Relaxed structures from a DFT study of AlMe2Cl adsorbed on fluorinated monoclinic HfO2(-111), with 18.3 F per nm²

They can include metastable forms and reference structures, such as a clean host or a free molecule. Learned potentials proposed many of the starting structures, and made any amorphous part.

A slab (AlC2ClF48H6Hf36O48), relaxed in r2SCAN+rVV10 with the first 48 atoms held:
142
Lattice="11.8704 0 0 -4.9449 11.0328 0 0 0 32" pbc="T T F"
F 9.338 1.95 5.002
F 3.736 5.632 5
F -1.868 9.308 5
F 0.893 5.012 5.549
F 6.496 1.331 5.55
F 7.156 8.689 5.55
F 2.478 2.905 5.79
F 8.741 6.584 5.793
F 3.136 10.257 5.793
F -0.059 2.375 5.91
F 6.208 6.051 5.912
F 0.603 9.726 5.913
F 7.902 3.656 6.112
F 2.297 7.333 6.113
F -3.308 11.009 6.113
F 10.588 0.273 6.436
F 4.982 3.952 6.436
F -0.624 7.63 6.437
O 4.238 0.622 6.831
Hf 9.644 2.478 6.787
O -1.368 4.301 6.831
Hf 4.039 6.155 6.787
O 4.898 7.978 6.832
Hf -1.566 9.832 6.787
Hf 6.326 0.195 7.047
Hf 0.721 3.875 7.045
Hf 6.986 7.552 7.046
Hf 3.796 2.488 7.232
Hf -1.809 6.166 7.234
Hf 4.457 9.844 7.234
F 8.348 0.873 7.5
F 2.743 4.551 7.499
F -2.862 8.229 7.502
Hf 0.484 0.349 7.714
Hf 6.749 4.027 7.713
Hf 1.143 7.705 7.713
F 1.806 2.053 7.871
O 5.873 2.157 7.941
F 8.072 5.729 7.873
O 0.267 5.835 7.941
F 2.467 9.407 7.875
O 6.533 9.512 7.942
O -0.677 2.062 8.205
O 5.588 5.74 8.205
O -0.017 9.419 8.206
O 8.494 3.226 8.455
O 2.889 6.904 8.455
O -2.716 10.583 8.455
O 3.811 2.91 9.191
O -1.793 6.583 9.176
O 4.478 10.274 9.164
O 6.597 0.211 9.487
O 1.014 3.892 9.519
O 7.263 7.557 9.482
O 0.213 0.255 9.818
O 6.472 3.928 9.822
O 0.876 7.597 9.816
Hf 5.494 1.982 10.133
Hf -0.122 5.659 10.113
Hf 6.172 9.327 10.088
O 4.861 7.779 10.249
O 4.211 0.417 10.281
Hf -0.278 2.325 10.309
O -1.401 4.101 10.262
Hf 5.977 5.993 10.295
Hf 0.364 9.668 10.281
O 9.647 1.688 10.546
Hf 8.531 3.468 10.512
O 4.021 5.361 10.537
Hf 2.938 7.155 10.482
O -1.585 9.039 10.501
Hf -2.684 10.82 10.511
Hf 8.356 0.132 10.698
Hf -2.846 7.485 10.732
Hf 2.777 3.772 10.759
O 1.771 1.842 11.004
O 8.033 5.526 10.975
O 2.421 9.204 10.967
O 7.259 1.906 11.337
O -3.973 9.255 11.337
O 1.646 5.582 11.382
O 5.083 10.193 11.626
O 4.419 2.832 11.721
O -1.145 6.563 11.666
O -0.209 2.658 12.347
O 6.023 6.314 12.324
O 0.365 9.841 12.335
O 8.882 3.719 12.617
O 3.224 7.369 12.605
O -2.33 11.027 12.585
O 3.029 10.956 12.816
F 0.123 0.085 12.908
O 2.365 3.598 12.947
F 6.418 3.77 12.916
O -3.247 7.312 12.857
Hf 1.491 1.732 13.098
Hf 7.738 5.457 13.053
Hf 2.12 9.129 13.056
F 0.809 7.378 13.205
F 5.566 1.154 13.317
F 6.135 8.592 13.32
F -0.096 5.024 13.448
Hf 2.048 5.609 13.512
Hf 5.074 10.628 13.569
Hf 7.613 1.895 13.713
Hf 4.526 3.283 13.747
O 4.063 5.184 13.701
Hf -1.235 6.994 13.683
Hf -3.703 9.309 13.723
O 9.709 1.494 13.811
Hf -1.381 3.348 14.046
O -1.653 8.896 13.969
Hf -0.749 10.676 14.029
Hf 4.867 7.01 14.058
F 3.317 1.708 14.276
F 3.888 9.121 14.348
F -2.439 5.475 14.371
F 0.358 2.176 14.697
F 6.558 5.768 14.67
F 1.03 9.579 14.681
F 6.095 2.726 14.948
F 2.796 6.928 14.917
F -3.014 10.853 14.86
F 8.495 3.275 14.963
F 6.387 10.248 15.014
F 7.641 0.664 15.183
F 7.994 8.146 15.214
F 1.545 4.707 15.265
F -0.345 6.811 15.367
F 4.42 0.082 15.849
F -1.019 3.904 15.821
F 5.2 7.49 15.846
Cl 4.035 3.746 16.317
Al 1.943 4.396 17.05
H 1.264 1.911 17.076
H 2.936 6.693 17.6
C 1.163 2.768 17.744
H 1.177 6.737 17.65
C 2.051 6.128 17.901
H 0.103 2.886 17.976
H 1.675 2.504 18.675
H 2.075 6.034 18.99

A slab (AlC2ClF48H6Hf36O48), relaxed in r2SCAN+rVV10 with the first 48 atoms held:
142
Lattice="11.8704 0 0 -4.9449 11.0328 0 0 0 32" pbc="T T F"
F 9.338 1.95 5.002
F 3.736 5.632 5
F -1.868 9.308 5
F 0.893 5.012 5.549
F 6.496 1.331 5.55
F 7.156 8.689 5.55
F 2.478 2.905 5.79
F 8.741 6.584 5.793
F 3.136 10.257 5.793
F -0.059 2.375 5.91
F 6.208 6.051 5.912
F 0.603 9.726 5.913
F 7.902 3.656 6.112
F 2.297 7.333 6.113
F -3.308 11.009 6.113
F 10.588 0.273 6.436
F 4.982 3.952 6.436
F -0.624 7.63 6.437
O 4.238 0.622 6.831
Hf 9.644 2.478 6.787
O -1.368 4.301 6.831
Hf 4.039 6.155 6.787
O 4.898 7.978 6.832
Hf -1.566 9.832 6.787
Hf 6.326 0.195 7.047
Hf 0.721 3.875 7.045
Hf 6.986 7.552 7.046
Hf 3.796 2.488 7.232
Hf -1.809 6.166 7.234
Hf 4.457 9.844 7.234
F 8.348 0.873 7.5
F 2.743 4.551 7.499
F -2.862 8.229 7.502
Hf 0.484 0.349 7.714
Hf 6.749 4.027 7.713
Hf 1.143 7.705 7.713
F 1.806 2.053 7.871
O 5.873 2.157 7.941
F 8.072 5.729 7.873
O 0.267 5.835 7.941
F 2.467 9.407 7.875
O 6.533 9.512 7.942
O -0.677 2.062 8.205
O 5.588 5.74 8.205
O -0.017 9.419 8.206
O 8.494 3.226 8.455
O 2.889 6.904 8.455
O -2.716 10.583 8.455
O 3.811 2.898 9.176
O -1.784 6.599 9.165
O 4.47 10.254 9.199
O 6.626 0.205 9.526
O 0.992 3.893 9.49
O 7.263 7.575 9.507
O 0.209 0.256 9.821
O 6.475 3.907 9.814
O 0.875 7.614 9.823
Hf 5.49 1.978 10.121
Hf -0.125 5.665 10.127
Hf 6.16 9.34 10.136
O -1.419 4.096 10.228
O 4.208 0.429 10.273
Hf -0.293 2.328 10.292
Hf 5.973 5.989 10.268
O 4.876 7.772 10.295
Hf 0.392 9.68 10.322
O 9.63 1.669 10.548
Hf 8.541 3.458 10.479
O 4.011 5.362 10.48
Hf 2.921 7.146 10.498
O -1.558 9.059 10.528
Hf -2.672 10.841 10.503
Hf 2.762 3.808 10.715
Hf -2.822 7.488 10.708
Hf 8.384 0.071 10.781
O 8.024 5.506 10.936
O 1.755 1.869 10.969
O 2.449 9.175 11.035
O 1.623 5.585 11.349
O 7.25 1.88 11.397
O -3.932 9.294 11.351
O 4.467 2.892 11.672
O -1.215 6.492 11.672
O 5.1 10.187 11.725
O -0.233 2.73 12.327
O 5.94 6.097 12.317
O 0.515 10.065 12.339
O 2.569 0.087 12.62
O 8.815 3.659 12.599
O 3.26 7.297 12.591
O 8.556 7.276 12.764
F 0.141 0.139 12.947
O 2.379 3.66 12.857
Hf 1.461 1.831 13.047
Hf 7.722 5.429 13.004
F 0.714 7.423 13.005
O 3.057 10.921 12.988
Hf 2.132 9.048 13.148
F 6.427 3.69 13.274
F 6.256 8.482 13.27
F 5.511 1.368 13.466
Hf 7.681 1.907 13.518
F -0.142 5.04 13.492
O -1.482 8.943 13.498
Hf 1.949 5.67 13.614
Hf -3.546 9.279 13.602
O 9.706 1.505 13.7
Hf 4.377 3.331 13.7
Hf -1.315 7.021 13.718
Hf 5.204 10.631 13.758
O 3.965 5.237 14.004
Hf 4.899 6.996 14
Hf -0.711 10.739 14.031
Hf -1.402 3.364 14.081
F 9.412 5.383 14.336
F 4.017 9.017 14.251
F 3.153 1.809 14.368
F 0.31 2.142 14.68
F 6.698 6.005 14.655
F 0.967 9.557 14.705
F 2.405 7.287 14.798
F 8.418 3.199 14.939
F 6.825 9.963 14.925
F -3.078 7.909 15.033
F -2.65 10.547 14.967
F 1.686 4.649 15.2
F 7.162 1.006 15.274
F -0.27 6.886 15.307
F 5.209 3.138 15.408
F 4.587 0.254 15.815
F -1.098 3.797 15.883
F 4.988 7.344 15.851
Cl 9.685 0.015 16.292
Al 7.562 0.65 17.042
H 2.037 9.167 17.021
H 8.554 2.94 17.619
H 6.797 2.961 17.733
C 1.864 10.021 17.68
H 0.787 10.097 17.844
C 7.686 2.357 17.938
H 2.324 9.774 18.642
H 7.75 2.235 19.022

A slab (AlC2ClF48H6Hf36O48), relaxed in r2SCAN+rVV10 with the first 48 atoms held:
142
Lattice="11.8704 0 0 -4.9449 11.0328 0 0 0 32" pbc="T T F"
F 9.338 1.95 5.002
F 3.736 5.632 5
F -1.868 9.308 5
F 0.893 5.012 5.549
F 6.496 1.331 5.55
F 7.156 8.689 5.55
F 2.478 2.905 5.79
F 8.741 6.584 5.793
F 3.136 10.257 5.793
F -0.059 2.375 5.91
F 6.208 6.051 5.912
F 0.603 9.726 5.913
F 7.902 3.656 6.112
F 2.297 7.333 6.113
F -3.308 11.009 6.113
F 10.588 0.273 6.436
F 4.982 3.952 6.436
F -0.624 7.63 6.437
O 4.238 0.622 6.831
Hf 9.644 2.478 6.787
O -1.368 4.301 6.831
Hf 4.039 6.155 6.787
O 4.898 7.978 6.832
Hf -1.566 9.832 6.787
Hf 6.326 0.195 7.047
Hf 0.721 3.875 7.045
Hf 6.986 7.552 7.046
Hf 3.796 2.488 7.232
Hf -1.809 6.166 7.234
Hf 4.457 9.844 7.234
F 8.348 0.873 7.5
F 2.743 4.551 7.499
F -2.862 8.229 7.502
Hf 0.484 0.349 7.714
Hf 6.749 4.027 7.713
Hf 1.143 7.705 7.713
F 1.806 2.053 7.871
O 5.873 2.157 7.941
F 8.072 5.729 7.873
O 0.267 5.835 7.941
F 2.467 9.407 7.875
O 6.533 9.512 7.942
O -0.677 2.062 8.205
O 5.588 5.74 8.205
O -0.017 9.419 8.206
O 8.494 3.226 8.455
O 2.889 6.904 8.455
O -2.716 10.583 8.455
O 3.812 2.914 9.188
O -1.792 6.586 9.173
O 4.473 10.271 9.166
O 6.596 0.208 9.487
O 1.01 3.888 9.514
O 7.263 7.553 9.476
O 0.211 0.255 9.815
O 6.474 3.93 9.822
O 0.877 7.604 9.814
Hf 5.49 1.985 10.13
Hf -0.113 5.66 10.114
Hf 6.171 9.321 10.083
O 4.862 7.779 10.245
O 4.209 0.417 10.286
Hf -0.283 2.327 10.302
O -1.402 4.103 10.266
Hf 5.978 5.995 10.295
Hf 0.365 9.669 10.275
O 9.644 1.687 10.546
Hf 8.532 3.469 10.515
O 4.026 5.365 10.545
Hf 2.931 7.154 10.498
O -1.581 9.04 10.501
Hf -2.689 10.813 10.499
Hf 8.354 0.13 10.704
Hf -2.845 7.483 10.728
Hf 2.773 3.791 10.757
O 1.774 1.84 10.991
O 8.034 5.527 10.981
O 2.404 9.208 10.993
O 7.258 1.903 11.335
O -3.972 9.248 11.324
O 1.644 5.589 11.371
O 5.094 10.2 11.626
O 4.421 2.836 11.713
O -1.147 6.571 11.653
O -0.212 2.656 12.343
O 6.014 6.306 12.331
O 0.365 9.871 12.346
O 8.87 3.704 12.632
O 3.275 7.41 12.6
O -2.337 10.991 12.581
O 3.042 10.958 12.825
F 0.155 0.085 12.902
O 2.383 3.607 12.928
F 6.41 3.779 12.901
O -3.246 7.312 12.863
Hf 1.486 1.761 13.062
Hf 7.734 5.454 13.059
Hf 2.139 9.123 13.086
F 0.817 7.384 13.193
F 5.588 1.167 13.324
F 6.158 8.596 13.323
F -0.148 5.018 13.413
Hf 2.028 5.596 13.605
Hf 5.106 10.631 13.563
Hf 7.627 1.908 13.703
Hf 4.522 3.284 13.739
Hf -1.234 6.966 13.675
Hf -3.682 9.297 13.736
O 9.721 1.487 13.83
O 4.067 5.179 13.837
O -1.613 8.882 13.939
Hf -0.751 10.661 13.946
Hf -1.372 3.346 14.083
Hf 4.868 7.019 14.057
F 3.334 1.648 14.163
F -2.446 5.463 14.387
F 3.904 9.169 14.372
F 0.388 2.16 14.693
F 6.577 5.785 14.68
F 0.991 9.608 14.697
F 6.105 2.777 14.943
F 2.796 7.032 14.904
F -2.867 10.768 14.918
F 8.502 3.265 14.98
F 6.469 10.254 14.992
F 7.602 0.691 15.189
F 1.521 4.776 15.214
F 8.056 8.138 15.232
F -0.347 6.836 15.358
F 4.554 0.325 15.84
F 5.235 7.544 15.828
F -1.031 3.835 15.866
Cl 3.769 3.388 16.284
Al 4.288 1.383 17.338
H 1.782 0.859 17.395
H 6.761 2.017 17.509
C 2.619 0.754 18.09
C 6.021 1.566 18.173
H -2.271 10.732 18.376
H 6.415 0.595 18.486
H 2.355 1.313 18.992
H 5.965 2.19 19.069

A slab (AlC2ClF48H6Hf36O48), relaxed in r2SCAN+rVV10 with the first 48 atoms held:
142
Lattice="11.8704 0 0 -4.9449 11.0328 0 0 0 32" pbc="T T F"
F 9.338 1.95 5.002
F 3.736 5.632 5
F -1.868 9.308 5
F 0.893 5.012 5.549
F 6.496 1.331 5.55
F 7.156 8.689 5.55
F 2.478 2.905 5.79
F 8.741 6.584 5.793
F 3.136 10.257 5.793
F -0.059 2.375 5.91
F 6.208 6.051 5.912
F 0.603 9.726 5.913
F 7.902 3.656 6.112
F 2.297 7.333 6.113
F -3.308 11.009 6.113
F 10.588 0.273 6.436
F 4.982 3.952 6.436
F -0.624 7.63 6.437
O 4.238 0.622 6.831
Hf 9.644 2.478 6.787
O -1.368 4.301 6.831
Hf 4.039 6.155 6.787
O 4.898 7.978 6.832
Hf -1.566 9.832 6.787
Hf 6.326 0.195 7.047
Hf 0.721 3.875 7.045
Hf 6.986 7.552 7.046
Hf 3.796 2.488 7.232
Hf -1.809 6.166 7.234
Hf 4.457 9.844 7.234
F 8.348 0.873 7.5
F 2.743 4.551 7.499
F -2.862 8.229 7.502
Hf 0.484 0.349 7.714
Hf 6.749 4.027 7.713
Hf 1.143 7.705 7.713
F 1.806 2.053 7.871
O 5.873 2.157 7.941
F 8.072 5.729 7.873
O 0.267 5.835 7.941
F 2.467 9.407 7.875
O 6.533 9.512 7.942
O -0.677 2.062 8.205
O 5.588 5.74 8.205
O -0.017 9.419 8.206
O 8.494 3.226 8.455
O 2.889 6.904 8.455
O -2.716 10.583 8.455
O 3.803 2.923 9.169
O -1.79 6.568 9.188
O 4.469 10.252 9.173
O 6.595 0.21 9.474
O 0.993 3.863 9.51
O 7.252 7.542 9.53
O 0.209 0.23 9.815
O 6.481 3.939 9.817
O 0.867 7.597 9.822
Hf 5.481 1.985 10.093
Hf -0.118 5.642 10.095
Hf 6.165 9.295 10.081
O 4.201 0.424 10.244
Hf -0.292 2.286 10.297
O -1.396 4.062 10.293
Hf 5.992 5.993 10.321
O 4.853 7.771 10.291
Hf 0.337 9.67 10.29
O -1.585 9.04 10.381
O 9.614 1.671 10.524
Hf 8.527 3.484 10.51
Hf 2.914 7.133 10.505
Hf -2.665 10.8 10.472
O 4.032 5.357 10.556
Hf 8.337 0.121 10.679
Hf 2.743 3.793 10.746
Hf -2.802 7.469 10.866
O 1.773 1.805 11.01
O 2.394 9.222 10.982
O 8.001 5.492 11.116
O 7.225 1.905 11.338
O 1.653 5.58 11.356
O -4.015 9.244 11.371
O 4.395 2.809 11.642
O -1.216 6.41 11.661
O 5.098 10.21 11.654
O -0.272 2.426 12.355
O 5.992 6.316 12.403
O 0.347 9.96 12.382
O 8.889 3.59 12.64
O 3.298 7.461 12.607
O -2.293 10.935 12.583
O 3.041 10.998 12.843
O 2.314 3.571 12.888
F 0.803 7.474 12.868
F 6.303 3.72 12.958
Hf 1.486 1.662 13.093
Hf 2.09 9.157 13.052
Hf 7.703 5.324 13.242
F -4.823 11.025 13.201
F -0.033 4.822 13.299
O 8.495 7.151 13.255
Hf -3.398 9.219 13.423
F 5.52 1.317 13.479
Hf 7.585 1.974 13.603
Hf 4.342 3.293 13.621
Hf -1.237 7.055 13.551
F 6.167 8.713 13.56
Hf 5.031 10.657 13.57
O 3.971 5.217 13.793
Hf 1.892 5.607 13.755
Hf 4.823 7.007 13.945
O 9.61 1.51 13.997
Hf -1.333 3.314 14
Hf -0.748 10.668 14.189
F 3.228 1.729 14.343
F -2.205 5.355 14.348
O -1.538 8.844 14.39
F 3.841 9.198 14.386
F 0.417 2.257 14.703
F 1.075 9.621 14.734
F 7.891 3.663 14.785
F 6.445 5.916 14.794
F -2.986 10.823 14.825
F 0.287 6.558 14.922
F 2.843 7.025 14.966
F 7.35 1.02 15.231
F 5.292 3.178 15.28
F 1.862 4.465 15.274
F 7.827 8.537 15.489
F 5.879 10.373 15.544
F -1.404 3.493 15.878
F 5.297 7.82 15.904
F 4.474 0.181 15.967
Al 6.471 8.986 16.421
H 2.234 2.082 16.8
H -0.186 1.443 17.264
H 2.148 0.493 17.552
C 1.941 1.554 17.709
C 0.48 1.808 18.049
H 0.276 2.874 18.157
Cl 6.691 9.184 18.446
H 2.601 1.897 18.508
H 0.195 1.316 18.98
